Relaxed surfaces of SiGaS (R-3m)

Miller indices refer to the conventional cell with roughly a = 3.7 Å, c = 32.4 Å. A slab's termination, or an adsorbate's site, needn't be the most stable one. Unless it was free, the lattice is the bulk crystal's, which may come from another functional.

A (0001) slab (2 Ga, 2 S and 2 Si atoms), relaxed in r2SCAN+rVV10:
6
Lattice="3.7015 0 0 -1.8507 3.2056 0 0 0 21.5671" pbc="T T F"
S 0 0 6.969
Ga 1.851 1.069 7.974
Si 1.851 1.069 10.366
Si 0 2.137 11.201
Ga 0 2.137 13.593
S 0 0 14.599
